Relaxed point defects in LuYO3 (P63/mmc)

Each is one defect in a periodic cell, named by the atoms that it adds and removes. Nearby atoms may have rearranged, and its site needn't be the most stable one. Unless it was free, the lattice is the bulk crystal's, which may come from another functional.

One O vacancy (Lu14O41Y14, charge +2), loosely relaxed in r2SCAN:
69
Lattice="7.2953 6.3179 0 -1.8238 9.4769 0 0 0 12.6936" pbc="T T T"
Y 1.97 3.241 0.139
Y 5.334 9.565 0.143
Y 5.467 15.623 0.127
O 5.368 5.179 0.945
O 1.952 11.54 0.947
O 5.445 11.716 0.947
O 1.858 5.378 0.964
O 0.076 8.338 0.965
O 3.535 8.397 0.962
O -0.006 0.162 2.703
O 1.683 3.079 2.705
O 5.61 9.403 2.707
Lu 1.81 5.234 3.135
Lu 5.492 5.28 3.117
Lu 3.684 8.425 3.135
Lu -0.02 8.455 3.136
Lu 1.789 11.59 3.12
Lu 5.476 11.559 3.119
O -0.002 6.326 3.375
O 3.646 6.312 3.377
O 1.832 9.477 3.365
O 3.642 12.633 3.393
Lu -0.002 2.106 3.528
O 1.829 5.099 5.312
O 5.635 5.359 5.29
O -0.143 8.501 5.31
O 3.787 8.512 5.312
O 5.471 11.393 5.294
O 1.661 11.674 5.295
O -0.002 2.107 5.575
Y -0.004 6.262 6.149
Y 3.701 6.341 6.146
Y 3.649 12.637 6.1
Y 1.776 9.509 6.153
Y 5.477 15.738 6.639
Y 1.87 3.191 6.652
Y 5.42 9.5 6.656
O 3.799 4.296 7.32
O 1.827 7.371 7.259
O 3.499 10.618 7.322
O 5.47 13.52 7.322
O 0.006 4.353 7.43
O 5.352 7.301 7.432
O 0.114 10.455 7.432
O 1.861 3.173 9.27
O 5.439 9.491 9.272
O 5.467 15.752 9.287
Lu 3.689 4.257 9.476
Lu 1.821 7.372 9.451
Lu 3.593 10.54 9.478
Lu 5.494 13.63 9.478
Lu 0.003 4.178 9.603
Lu 5.49 7.382 9.606
Lu -0.029 10.537 9.607
O 0.025 6.268 9.849
O 1.779 9.478 9.845
O 3.649 12.633 9.825
O 3.667 6.355 9.852
O 3.535 4.161 11.671
O 1.823 7.371 11.651
O 3.745 10.458 11.676
O 5.487 13.8 11.672
O 0.009 4 11.842
O 5.65 7.485 11.845
O -0.184 10.631 11.845
Y 0.04 6.307 12.517
Y 3.64 6.359 12.513
Y 1.789 9.446 12.52
Y 3.647 12.639 12.488

One O vacancy (Lu14O41Y14, charge +1, atomic moments summing to 0.5 μB), relaxed in r2SCAN:
69
Lattice="7.2953 6.3179 0 -1.8238 9.4769 0 0 0 12.6936" pbc="T T T"
Y 1.905 3.202 0.181
Y 5.394 9.525 0.183
Y 5.47 15.704 0.181
O 5.357 5.183 0.959
O 1.833 5.377 0.979
O 0.091 8.359 0.981
O 3.546 8.375 0.979
O 1.951 11.527 0.962
O 5.457 11.722 0.961
O -0.007 0.07 2.782
O 1.766 3.125 2.783
O 5.532 9.446 2.78
Lu 5.476 5.27 3.132
Lu 1.813 11.585 3.135
Lu 5.474 11.573 3.134
Lu 1.822 5.255 3.152
Lu -0.013 8.432 3.154
Lu 3.658 8.429 3.152
Lu 0 2.107 3.372
O 0 6.318 3.408
O 3.649 6.322 3.409
O 1.82 9.477 3.402
O 3.647 12.635 3.431
O 1.837 5.123 5.33
O 5.617 5.343 5.307
O -0.129 8.482 5.331
O 3.762 8.508 5.329
O 5.466 11.415 5.309
O 1.683 11.666 5.31
O -0.001 2.105 5.469
Y 3.698 6.337 6.148
Y 3.648 12.635 6.114
Y -0.007 6.264 6.15
Y 1.783 9.509 6.155
Y 1.859 3.182 6.605
Y 5.432 9.495 6.608
Y 5.474 15.752 6.603
O 3.786 4.286 7.326
O 1.826 7.37 7.262
O 3.515 10.612 7.33
O 5.468 13.533 7.328
O 0.004 4.337 7.405
O 5.362 7.31 7.405
O 0.105 10.464 7.405
O 1.843 3.167 9.247
O 5.454 9.485 9.246
O 5.47 15.772 9.251
Lu 1.825 7.37 9.445
Lu 3.671 4.234 9.488
Lu 3.617 10.536 9.492
Lu 5.484 13.658 9.49
Lu 0.001 4.189 9.588
Lu 5.488 7.381 9.587
Lu -0.02 10.538 9.587
O 0.014 6.29 9.812
O 3.663 6.337 9.812
O 1.797 9.477 9.808
O 3.65 12.634 9.831
O 1.823 7.371 11.642
O 3.52 4.148 11.676
O 3.767 10.449 11.679
O 5.482 13.829 11.679
O 0.001 4.054 11.796
O 5.606 7.449 11.796
O -0.134 10.603 11.793
Y 0.025 6.328 12.516
Y 3.626 6.334 12.514
Y 1.819 9.448 12.519
Y 3.647 12.635 12.483

One Lu vacancy (Lu13O42Y14, charge -3), loosely relaxed in r2SCAN:
69
Lattice="7.2953 6.3179 0 -1.8238 9.4769 0 0 0 12.6936" pbc="T T T"
Y -0.003 0.029 0.358
Y 1.806 3.136 0.354
Y 5.506 9.47 0.351
O 0.005 2.107 0.917
O 5.236 5.163 0.96
O 1.761 5.454 0.967
O 3.523 8.275 0.979
O 0.194 8.38 0.982
O 2.034 11.441 0.963
O 5.496 11.843 0.966
O 2.042 3.266 2.672
O 5.28 9.621 2.67
O 5.443 15.562 2.67
Lu 1.813 5.246 3.144
Lu 5.454 5.268 3.131
Lu 1.827 11.57 3.134
Lu 5.481 11.606 3.135
Lu 3.678 8.432 3.154
Lu -0.025 8.454 3.158
O 0.009 6.347 3.51
O 3.621 6.319 3.515
O 1.839 9.457 3.486
O 3.644 12.64 3.467
O 1.824 5.107 5.345
O 5.61 5.331 5.33
O 5.455 11.43 5.333
O 1.7 11.669 5.33
O -0.135 8.503 5.358
O 3.778 8.514 5.354
O -0.008 2.108 5.829
Y -0.02 6.287 6.105
Y 3.684 6.318 6.099
Y 1.804 9.514 6.121
Y 3.648 12.638 6.124
Y 0 0.03 6.572
Y 1.794 3.149 6.561
Y 5.49 9.461 6.578
O 1.825 7.371 7.23
O 3.788 4.278 7.34
O 3.522 10.628 7.346
O 5.453 13.533 7.343
O 0.014 4.445 7.425
O 5.261 7.259 7.427
O 0.192 10.425 7.422
O -0.001 0.021 9.204
O 1.802 3.146 9.234
O 5.493 9.46 9.207
Lu 1.825 7.372 9.398
Lu 3.639 4.196 9.493
Lu 3.669 10.528 9.5
Lu 5.463 13.701 9.496
Lu -0.003 4.222 9.585
Lu 5.461 7.363 9.585
Lu 0.01 10.523 9.584
O 1.857 9.469 9.721
O -0.009 6.346 9.754
O 3.626 6.291 9.762
O 3.647 12.633 9.8
O 1.822 7.38 11.572
O 3.498 4.105 11.663
O -0.013 4.191 11.734
O 5.502 7.378 11.733
O 3.816 10.448 11.665
O -0.008 10.54 11.733
O 5.453 13.884 11.662
Y 3.598 6.297 12.49
Y 0.001 6.379 12.499
Y 1.872 9.44 12.52
Y 3.646 12.639 12.491

One Lu vacancy (Lu13O42Y14, charge -2, atomic moments summing to 0.8 μB), relaxed in r2SCAN:
69
Lattice="7.2953 6.3179 0 -1.8238 9.4769 0 0 0 12.6936" pbc="T T T"
Y 1.904 3.196 0.323
Y 5.406 9.527 0.322
Y 5.462 15.711 0.322
O 5.26 5.158 0.941
O 2.023 11.46 0.945
O 5.48 11.821 0.945
O 0.004 2.107 0.97
O 1.802 5.447 0.957
O 3.502 8.316 0.96
O 0.165 8.353 0.961
O 1.996 3.241 2.627
O 5.323 9.582 2.624
O 5.451 15.612 2.622
Lu 5.469 5.277 3.131
Lu 1.818 11.582 3.134
Lu 5.475 11.577 3.133
Lu 1.81 5.237 3.151
Lu 3.679 8.434 3.151
Lu -0.027 8.452 3.155
O 3.648 12.641 3.443
O -0.002 6.338 3.47
O 3.626 6.315 3.474
O 1.835 9.465 3.464
O 1.825 5.109 5.342
O 5.62 5.337 5.319
O -0.139 8.502 5.345
O 3.78 8.51 5.343
O 5.455 11.42 5.323
O 1.692 11.677 5.322
O -0.003 2.108 5.859
Y -0.021 6.282 6.109
Y 3.69 6.32 6.106
Y 1.803 9.515 6.116
Y 3.647 12.638 6.116
Y 0.004 0.027 6.577
Y 1.798 3.153 6.576
Y 5.487 9.461 6.578
O 1.825 7.372 7.243
O 3.801 4.291 7.339
O 3.508 10.627 7.345
O 5.46 13.521 7.342
O 0.008 4.45 7.443
O 5.263 7.26 7.444
O 0.198 10.415 7.439
O 0.003 0.009 9.229
O 1.818 3.157 9.229
O 5.48 9.472 9.227
Lu 1.825 7.371 9.413
Lu 3.653 4.215 9.481
Lu 3.645 10.532 9.487
Lu 5.471 13.686 9.483
Lu 0 4.209 9.595
Lu 5.477 7.374 9.596
Lu 0 10.535 9.595
O -0.002 6.325 9.809
O 3.644 6.312 9.81
O 1.833 9.473 9.799
O 3.648 12.635 9.82
O 1.823 7.375 11.588
O 3.503 4.122 11.664
O 3.798 10.451 11.669
O 5.465 13.861 11.667
O -0.003 4.104 11.774
O 5.566 7.428 11.775
O -0.089 10.587 11.773
Y 0.024 6.343 12.498
Y 3.614 6.331 12.495
Y 1.831 9.443 12.505
Y 3.647 12.637 12.472

One interstitial O atom (Lu14O43Y14, charge -2), loosely relaxed in r2SCAN:
71
Lattice="7.2953 6.3179 0 -1.8238 9.4769 0 0 0 12.6936" pbc="T T T"
Y -1.776 9.447 0.023
Y 3.662 6.315 0.235
Y 1.79 9.516 0.359
O -0.235 2.212 0.896
O 5.452 11.566 0.882
O 1.686 5.173 1.015
O 5.595 5.208 1.047
O -0.041 8.142 0.962
O 3.77 8.476 1.004
O 1.972 11.786 0.965
O -0.065 10.536 2.103
O 3.627 6.276 2.815
O 2.01 9.35 2.935
Lu 0.115 2.023 3.067
Lu -0.027 8.59 3.104
Lu 1.657 11.484 3.108
Lu 5.451 11.588 3.078
Lu 5.383 5.158 3.227
Lu 1.753 5.359 3.189
Lu 3.781 8.36 3.218
O 5.539 9.502 3.43
O 3.584 12.542 3.354
O -0.073 6.393 3.458
O 1.803 3.317 3.588
O 7.124 6.229 3.599
O 0.011 2.102 5.304
O 0.093 8.541 5.323
O 1.8 11.425 5.334
O 5.436 11.598 5.298
O 5.269 5.261 5.411
O 1.92 5.397 5.374
O 3.584 8.33 5.402
Y 1.823 3.167 6.111
Y 7.256 6.342 6.13
Y -0.014 6.376 6.089
Y 5.486 9.481 6.111
Y 3.605 12.58 6.185
Y 1.778 9.465 6.541
Y 3.606 6.305 6.599
O 5.463 13.689 7.25
O 3.61 4.061 7.35
O -0.013 4.247 7.253
O 5.536 7.449 7.321
O 3.733 10.545 7.325
O -0.086 10.58 7.332
O 1.664 7.322 7.405
O 3.641 6.311 9.169
O 1.824 9.471 9.225
Lu -0.001 4.196 9.414
Lu 5.491 13.689 9.419
Lu 3.634 4.206 9.518
Lu 5.479 7.352 9.488
O -1.816 9.471 9.545
Lu -0.002 10.525 9.495
Lu 3.642 10.534 9.495
O 1.817 3.144 9.618
Lu 1.834 7.375 9.575
O 3.654 12.646 9.635
O 5.459 9.463 9.748
O 0.012 6.3 9.752
O 0.037 4.147 11.606
O 5.476 13.75 11.61
O 3.61 4.338 11.689
O 5.4 7.221 11.659
O 1.946 7.386 11.736
O 0.056 10.46 11.729
O 3.473 10.507 11.655
Y 5.411 9.451 12.449
Y 0.008 6.272 12.46
Y 3.657 12.666 12.53
Y 1.775 3.108 12.69

One interstitial O atom (Lu14O43Y14, charge -1, atomic moments summing to 0.9 μB), loosely relaxed in r2SCAN:
71
Lattice="7.2953 6.3179 0 -1.8238 9.4769 0 0 0 12.6936" pbc="T T T"
Y 3.681 6.319 0.248
Y 1.805 9.493 0.305
O -0.072 2.123 0.934
O 5.452 11.557 0.896
O 1.983 11.79 0.949
O 1.725 5.159 1.003
O 5.619 5.196 1.046
O -0.037 8.143 0.955
O 3.778 8.485 1.025
O -0.147 10.572 1.985
O 3.616 6.315 2.823
O 1.898 9.414 2.854
Lu -0.076 8.55 3.1
Lu 1.655 11.548 3.087
Lu 5.426 11.593 3.084
Lu 0.052 2.058 3.161
Lu 5.375 5.194 3.223
Lu 1.749 5.358 3.179
Lu 3.691 8.405 3.227
O -0.086 6.392 3.416
O 5.498 9.488 3.35
O 3.563 12.567 3.427
O 1.775 3.306 3.583
O 7.128 6.256 3.614
O -0.025 2.118 5.333
O 0.086 8.528 5.313
O 1.778 11.415 5.306
O 5.452 11.571 5.295
O 5.265 5.281 5.407
O 1.915 5.398 5.363
O 3.566 8.358 5.405
Y 1.816 3.168 6.122
Y 7.244 6.335 6.148
Y -0.01 6.366 6.115
Y 3.594 12.58 6.123
Y 5.463 9.486 6.189
Y 1.767 9.47 6.545
Y 3.601 6.311 6.601
O 5.456 13.689 7.246
O 3.609 4.05 7.337
O 0 4.24 7.279
O 5.533 7.439 7.343
O -0.1 10.588 7.335
O 3.719 10.574 7.323
O 1.658 7.323 7.406
O 3.644 6.31 9.179
O 1.827 9.469 9.221
Lu 0.012 4.176 9.436
Lu 5.503 13.671 9.412
Lu 3.652 4.204 9.495
Lu 5.485 7.341 9.511
Lu 0.004 10.518 9.495
Lu 3.645 10.53 9.483
Lu 1.835 7.372 9.58
O -1.809 9.453 9.609
O 1.841 3.14 9.706
O 5.461 9.457 9.725
O 3.665 12.639 9.708
O 0.023 6.278 9.765
O 0.014 4.117 11.639
O 5.503 13.711 11.608
O 3.645 4.358 11.677
O 5.426 7.26 11.696
O 1.96 7.389 11.747
O 0.104 10.442 11.712
O 3.532 10.467 11.661
Y 0.023 6.254 12.473
Y 5.395 9.465 12.471
Y 3.676 12.663 12.492
Y 1.86 3.142 12.568
Y -1.755 9.404 12.633

One interstitial Lu atom (Lu15O42Y14, charge +3), loosely relaxed in r2SCAN:
71
Lattice="7.2953 6.3179 0 -1.8238 9.4769 0 0 0 12.6936" pbc="T T T"
Y 3.65 6.317 0.041
Y -0.032 6.305 0.233
Y 5.477 9.51 0.227
Y 3.674 12.613 0.231
O 1.874 5.163 0.935
O 5.538 5.359 0.936
O 3.533 8.433 0.933
O 0.062 2.095 1.051
O -0.03 8.486 1.053
O 1.789 11.528 1.053
O 5.473 11.579 1.087
Lu 0.003 10.533 1.499
O 0.064 6.181 2.924
O 5.317 9.495 2.936
O 3.739 12.752 2.927
O 3.652 6.317 3.048
Lu 1.888 5.129 3.122
Lu 5.561 5.377 3.123
Lu 3.5 8.437 3.122
O 1.832 2.947 3.208
O -1.649 9.594 3.215
O 1.634 9.573 3.21
Lu 5.475 11.583 3.285
Lu -0.169 2.207 3.381
Lu -0.007 8.231 3.383
Lu 1.992 11.676 3.382
O 5.484 5.229 5.298
O 1.786 5.265 5.297
O 3.663 8.453 5.296
O -0.086 2.15 5.454
O 0.004 8.325 5.455
O 1.903 11.635 5.455
O 5.47 11.584 5.465
Y 1.821 3.184 6.324
Y 3.647 6.318 6.273
Y 7.275 6.302 6.318
Y 1.846 9.467 6.321
Y 0.02 6.3 6.601
Y 5.443 9.469 6.595
Y 3.652 12.665 6.6
O 5.477 7.264 7.347
O 1.914 7.43 7.349
O 0.1 4.151 7.388
O 3.551 4.262 7.351
O -0.001 10.53 7.435
O 3.544 10.47 7.389
O 5.472 13.81 7.391
O -0.003 6.302 9.201
O 5.464 9.483 9.206
O 3.664 12.637 9.202
Lu -0.023 4.216 9.538
Lu 3.681 4.233 9.504
Lu 1.82 7.344 9.503
Lu 5.445 7.383 9.501
Lu 3.667 10.549 9.538
Lu 5.483 13.665 9.542
O 3.644 6.321 9.563
Lu 0.002 10.531 9.571
O 1.833 3.172 9.877
O 7.286 6.315 9.877
O 1.834 9.469 9.875
O 3.806 4.22 11.684
O -0.107 4.289 11.707
O 1.751 7.233 11.684
O 5.387 7.5 11.683
O 3.77 10.586 11.707
O 5.46 13.554 11.71
O 0.002 10.533 11.892
Y 1.84 3.384 12.278
Y 7.096 6.217 12.279
Y 2.01 9.355 12.276

One interstitial Lu atom (Lu15O42Y14, charge +2, atomic moments summing to 0.5 μB), loosely relaxed in r2SCAN:
71
Lattice="7.2953 6.3179 0 -1.8238 9.4769 0 0 0 12.6936" pbc="T T T"
Y 3.652 6.325 0.028
Y 5.481 9.492 0.248
Y 0.007 6.307 0.263
Y 3.706 12.623 0.269
O 1.906 5.154 0.921
O 5.516 5.373 0.94
O 3.511 8.447 0.918
O 0.046 2.013 1.037
O 1.808 11.535 1.046
O -0.044 8.505 1.054
O 5.524 11.561 1.066
Lu 0.042 10.55 1.586
O 0.144 6.163 2.889
O 5.304 9.484 2.867
O 3.89 12.69 2.888
Lu 1.996 5.053 3.12
Lu 5.414 5.309 3.136
O 3.612 6.466 3.093
Lu 3.423 8.548 3.109
O 1.717 2.822 3.196
O 1.526 9.641 3.226
O -1.737 9.5 3.262
Lu 5.579 11.544 3.283
Lu -0.253 2.104 3.382
Lu -0.046 8.203 3.378
Lu 2.027 11.85 3.373
O 5.478 5.22 5.324
O 1.75 5.269 5.3
O 3.664 8.502 5.293
O -0.123 2.146 5.462
O 0.001 8.308 5.46
O 1.918 11.646 5.453
O 5.487 11.577 5.477
Y 3.635 6.324 6.209
Y 1.814 3.184 6.279
Y 1.835 9.489 6.285
Y 5.441 15.765 6.295
Y 0.025 6.297 6.602
Y 5.436 9.469 6.606
Y 3.645 12.672 6.597
O 3.536 4.276 7.345
O 5.457 7.256 7.348
O 1.929 7.436 7.339
O 0.109 4.144 7.4
O -0.008 10.535 7.422
O 3.536 10.477 7.397
O 5.472 13.812 7.407
O 0.004 6.3 9.21
O 5.467 9.485 9.209
O 3.671 12.649 9.203
Lu 3.682 4.236 9.496
Lu 1.827 7.353 9.491
Lu 5.451 7.383 9.502
Lu 3.674 10.561 9.544
Lu -0.017 4.213 9.552
O 3.646 6.324 9.6
Lu 0.005 10.532 9.562
Lu 5.494 13.67 9.565
O 1.842 3.173 9.871
O 7.292 6.319 9.879
O 1.843 9.477 9.862
O 3.822 4.209 11.674
O -0.085 4.269 11.716
O 1.745 7.248 11.671
O 5.395 7.503 11.678
O 3.777 10.596 11.706
O 5.478 13.563 11.729
O 0.024 10.54 11.867
Y 1.864 3.363 12.284
Y 7.119 6.24 12.325
Y 2.001 9.375 12.27

One interstitial Y atom (Lu14O42Y15, charge +3), loosely relaxed in r2SCAN:
71
Lattice="7.2953 6.3179 0 -1.8238 9.4769 0 0 0 12.6936" pbc="T T T"
Y -0.025 6.289 0.199
Y 3.652 6.317 0.156
Y 5.462 9.514 0.186
Y 3.685 12.625 0.193
O 1.845 5.132 0.926
O 5.579 5.345 0.928
O 3.526 8.476 0.924
O 0.022 2.095 1.026
O -0.01 8.456 1.027
O 1.809 11.558 1.028
O 5.472 11.579 1.064
Y -0.001 10.535 1.479
O 0.066 6.173 2.925
O 3.649 6.318 2.862
O 5.306 9.501 2.948
O 3.747 12.761 2.935
Lu 1.888 5.131 3.119
Lu 5.555 5.381 3.12
Lu 3.501 8.435 3.118
O 1.831 2.952 3.212
O -1.655 9.59 3.219
O 1.64 9.57 3.216
Lu 5.474 11.586 3.27
Lu -0.18 2.212 3.356
Lu -0.008 8.222 3.358
Lu 2.003 11.681 3.357
O 1.823 5.288 5.286
O 5.446 5.251 5.288
O 3.663 8.407 5.286
O -0.084 2.157 5.423
O -0.002 8.322 5.425
O 1.908 11.633 5.424
O 5.472 11.585 5.447
Y 1.827 3.183 6.285
Y 7.274 6.308 6.28
Y 1.844 9.464 6.28
Y 3.646 6.319 6.379
Y 0.016 6.306 6.571
Y 5.45 9.469 6.561
Y 3.65 12.658 6.568
O 3.55 4.216 7.33
O 5.517 7.286 7.326
O 1.875 7.456 7.328
O 0.106 4.154 7.351
O 0 10.53 7.393
O 3.546 10.463 7.351
O 5.465 13.814 7.354
O -0.005 6.3 9.177
O 5.463 9.486 9.185
O 3.665 12.636 9.181
O 3.644 6.32 9.349
Lu -0.023 4.213 9.498
Lu 3.684 4.234 9.48
Lu 1.819 7.338 9.48
Lu 5.442 7.386 9.477
Lu 0.002 10.531 9.53
Lu 3.662 10.548 9.497
Lu 5.483 13.666 9.502
O 1.837 3.174 9.845
O 7.283 6.317 9.847
O 1.831 9.462 9.844
O -0.112 4.28 11.666
O 3.803 4.269 11.66
O 1.795 7.208 11.66
O 5.345 7.473 11.657
O 3.763 10.597 11.665
O 5.475 13.555 11.671
O 0.002 10.533 11.846
Y 1.846 3.393 12.234
Y 7.082 6.22 12.238
Y 2.015 9.342 12.234

One interstitial Y atom (Lu14O42Y15, charge +2, atomic moments summing to 0.5 μB), relaxed in r2SCAN:
71
Lattice="7.2953 6.3179 0 -1.8238 9.4769 0 0 0 12.6936" pbc="T T T"
Y 0.004 6.295 0.221
Y 3.652 6.336 0.185
Y 5.473 9.505 0.201
Y 3.716 12.632 0.223
O 1.862 5.121 0.912
O 5.567 5.349 0.934
O 3.508 8.518 0.904
O 0.005 2.013 1.016
O -0.022 8.476 1.03
O 1.821 11.571 1.024
O 5.519 11.565 1.044
Y 0.035 10.552 1.564
O 3.615 6.453 2.815
O 0.13 6.163 2.893
O 5.295 9.489 2.881
O 3.891 12.703 2.897
Lu 1.979 5.071 3.114
Lu 5.421 5.319 3.136
Lu 3.434 8.528 3.099
O 1.722 2.85 3.209
O 1.548 9.622 3.234
O -1.732 9.504 3.262
Lu 5.569 11.544 3.267
Lu -0.254 2.115 3.358
Lu -0.045 8.197 3.356
Lu 2.039 11.836 3.35
O 5.433 5.246 5.318
O 1.798 5.3 5.292
O 3.668 8.426 5.273
O -0.118 2.152 5.431
O -0.007 8.304 5.431
O 1.926 11.639 5.424
O 5.487 11.575 5.455
Y 1.819 3.18 6.24
Y 1.836 9.476 6.236
Y 7.263 6.297 6.255
Y 3.635 6.32 6.363
Y 0.022 6.302 6.57
Y 5.449 9.466 6.572
Y 3.645 12.659 6.569
O 3.535 4.216 7.331
O 5.507 7.281 7.335
O 1.88 7.467 7.329
O 0.116 4.146 7.36
O -0.003 10.531 7.379
O 3.538 10.46 7.355
O 5.466 13.817 7.366
O -0.001 6.302 9.185
O 5.468 9.488 9.188
O 3.67 12.641 9.177
O 3.645 6.321 9.357
Lu -0.013 4.214 9.507
Lu 3.686 4.234 9.482
Lu 1.825 7.343 9.48
Lu 5.443 7.387 9.487
Lu 0.003 10.536 9.518
Lu 3.667 10.553 9.501
Lu 5.487 13.672 9.518
O 1.846 3.172 9.842
O 1.833 9.47 9.838
O 7.288 6.325 9.851
O -0.09 4.264 11.67
O 3.82 4.271 11.657
O 1.796 7.225 11.658
O 5.344 7.472 11.661
O 3.771 10.611 11.661
O 5.489 13.565 11.682
O 0.018 10.544 11.833
Y 1.875 3.382 12.236
Y 2.007 9.37 12.229
Y 7.1 6.239 12.278

O in place of one Lu atom (Lu13O43Y14, charge +1, atomic moments summing to 1.7 μB), loosely relaxed in r2SCAN:
70
Lattice="7.2953 6.3179 0 -1.8238 9.4769 0 0 0 12.6936" pbc="T T T"
Y 5.469 15.765 0.036
Y 1.883 3.206 0.313
Y 5.411 9.521 0.31
O 0 2.07 0.982
O 5.459 5.266 1.003
O 1.805 5.458 0.992
O 3.483 8.32 0.979
O 1.999 11.477 0.954
O 5.476 11.788 0.956
O -0.011 8.444 1.051
O 5.334 9.553 2.65
O 1.954 3.212 2.65
O -0.005 0.286 3.137
Lu 1.807 11.575 3.128
Lu 5.47 11.563 3.132
Lu 1.81 5.216 3.165
Lu 5.453 5.296 3.167
Lu -0.001 8.446 3.215
Lu 3.671 8.424 3.154
O 3.638 12.666 3.442
O 0.005 6.333 3.493
O 3.65 6.293 3.492
O 1.807 9.44 3.495
O -0.047 1.655 3.704
O 0.024 1.684 5.029
O 5.631 5.308 5.334
O 5.438 11.388 5.323
O 1.694 11.672 5.328
O 1.874 5.1 5.366
O -0.142 8.423 5.386
O 3.747 8.52 5.356
Y 0.008 6.198 6.12
Y 3.707 6.354 6.119
Y 1.754 9.497 6.124
Y 3.647 12.616 6.081
Y 2.002 3.243 6.667
Y 5.3 9.557 6.661
Y 5.47 15.584 6.669
O 1.836 7.352 7.232
O 0.008 4.168 7.308
O 5.458 7.356 7.317
O -0.002 10.512 7.317
O 5.462 13.446 7.334
O 3.836 4.302 7.372
O 3.468 10.624 7.353
O 1.877 3.169 9.212
O 5.426 9.494 9.193
O 5.461 15.719 9.218
Lu 1.812 7.359 9.417
Lu 5.484 7.384 9.531
Lu -0.03 10.529 9.53
Lu 3.602 10.53 9.541
Lu 5.48 13.606 9.5
Lu 0.006 4.149 9.575
Lu 3.675 4.24 9.562
O 0.02 6.241 9.668
O 3.663 6.354 9.744
O 1.774 9.472 9.69
O 3.638 12.622 9.874
O 1.781 7.392 11.61
O 5.503 13.817 11.647
O 3.542 4.182 11.738
O 5.558 7.457 11.703
O 3.757 10.435 11.7
O -0.086 10.604 11.701
O 0.004 4.119 11.759
Y 3.599 6.363 12.52
Y 1.819 9.462 12.543
Y 3.66 12.632 12.508
Y 0.013 6.333 12.554

O in place of one Lu atom (Lu13O43Y14, charge -1), loosely relaxed in r2SCAN:
70
Lattice="7.2953 6.3179 0 -1.8238 9.4769 0 0 0 12.6936" pbc="T T T"
Y -0.019 6.279 0.217
Y 3.686 6.319 0.205
Y 1.811 9.516 0.198
Y 3.648 12.64 0.212
O 0.001 2.113 0.506
O 1.827 5.116 0.995
O 5.635 5.362 1.049
O -0.147 8.52 1.026
O 3.774 8.496 0.994
O 5.456 11.436 1.027
O 1.712 11.664 1.021
O 3.627 6.294 2.898
O 0.011 6.379 2.896
O 1.849 9.444 2.909
O 3.648 12.699 2.922
Lu 1.801 5.233 3.184
Lu 5.439 5.312 3.214
Lu 3.692 8.428 3.181
Lu 0.035 8.471 3.187
Lu 1.849 11.579 3.206
Lu 5.472 11.627 3.211
O 0.013 0.051 3.706
O -0.175 1.537 3.684
O 2.06 3.259 3.715
O 5.234 9.667 3.734
O -0.043 1.945 5.071
O 5.351 5.18 5.392
O 1.789 5.432 5.384
O 3.502 8.284 5.377
O 0.084 8.353 5.376
O 2.019 11.433 5.398
O 5.485 11.826 5.409
Y 1.903 3.176 6.002
Y 5.392 9.519 6.014
Y 5.464 15.695 6.251
Y 0.019 6.313 6.536
Y 3.602 6.317 6.539
Y 1.836 9.427 6.528
Y 3.649 12.615 6.557
O -0.001 4.015 7.204
O 3.498 4.103 7.331
O 5.575 7.422 7.269
O 3.804 10.426 7.346
O -0.115 10.583 7.259
O 1.814 7.363 7.427
O 5.459 13.826 7.407
O -0.007 6.278 9.194
O 3.629 6.301 9.205
O 1.83 9.455 9.215
O 3.643 12.613 9.204
Lu 0.001 4.168 9.418
Lu 0.004 10.517 9.45
Lu 3.652 4.203 9.531
Lu 5.464 7.352 9.451
Lu 3.646 10.512 9.537
Lu 1.805 7.348 9.605
Lu 5.471 13.648 9.579
O 1.827 3.141 9.799
O 5.476 9.452 9.804
O 5.473 15.778 9.774
O 0.008 4.44 11.579
O 5.274 7.258 11.598
O 0.19 10.412 11.598
O 3.812 4.292 11.679
O 3.512 10.624 11.681
O 5.466 13.528 11.715
O 1.814 7.376 11.778
Y 0.006 0.039 12.456
Y 1.798 3.152 12.46
Y 5.496 9.465 12.457

O in place of one Lu atom (Lu13O43Y14, charge -3), loosely relaxed in r2SCAN:
70
Lattice="7.2953 6.3179 0 -1.8238 9.4769 0 0 0 12.6936" pbc="T T T"
Y 3.672 6.352 0.184
Y 3.594 12.634 0.206
Y 1.795 9.466 0.294
Y 5.456 15.685 0.366
O 1.828 5.306 0.83
O 5.477 11.58 0.822
O 5.376 5.219 0.995
O 0.032 8.219 0.996
O 3.763 8.493 1.011
O 1.702 11.66 1.049
O -0.053 2.645 1.173
O 0.051 3.737 2.2
O 5.418 15.615 2.695
O 1.789 9.394 2.808
O 3.798 12.577 2.846
O 3.58 6.173 2.862
Lu 1.706 5.035 3.043
Lu 5.642 11.361 3.023
Lu 5.464 5.203 3.22
Lu 3.55 8.271 3.224
Lu -0.069 8.443 3.221
Lu 2.022 11.476 3.258
O 0.021 6.34 3.491
O 5.067 9.502 3.732
O 2.297 3.186 3.763
O 1.871 5.316 5.313
O 5.41 11.665 5.294
O 5.479 5.226 5.409
O 3.395 8.21 5.405
O -0.006 8.577 5.395
O 2.088 11.334 5.436
O -0.001 1.99 5.518
Y 1.867 3.08 5.98
Y 5.443 9.41 5.972
Y -0.005 6.3 6.07
Y 0 0.088 6.535
Y 3.577 6.234 6.455
Y 3.74 12.55 6.497
Y 1.835 9.419 6.596
O 3.59 4.102 7.342
O -0.021 4.274 7.266
O 1.704 7.236 7.432
O 5.37 7.415 7.411
O 3.806 10.402 7.405
O 0.055 10.614 7.433
O 5.578 13.616 7.398
O 7.289 6.322 9.283
O 1.811 9.457 9.323
O 3.662 12.608 9.335
Lu -0.014 4.212 9.387
Lu 3.645 4.175 9.509
O 3.651 6.285 9.486
Lu 3.642 10.506 9.543
Lu 5.468 13.694 9.548
Lu 1.821 7.352 9.571
Lu 5.47 7.362 9.575
Lu -0.015 10.518 9.601
O 1.802 3.147 9.761
O 5.466 9.473 9.846
O -0.01 6.313 9.864
O 0.016 4.208 11.597
O 3.702 4.212 11.672
O 1.925 7.497 11.717
O 3.486 10.571 11.712
O 5.38 13.799 11.725
O 5.619 7.341 11.786
O -0.101 10.464 11.813
Y 1.828 3.218 12.535
Y 0.002 6.307 12.46
Y 5.439 9.542 12.471
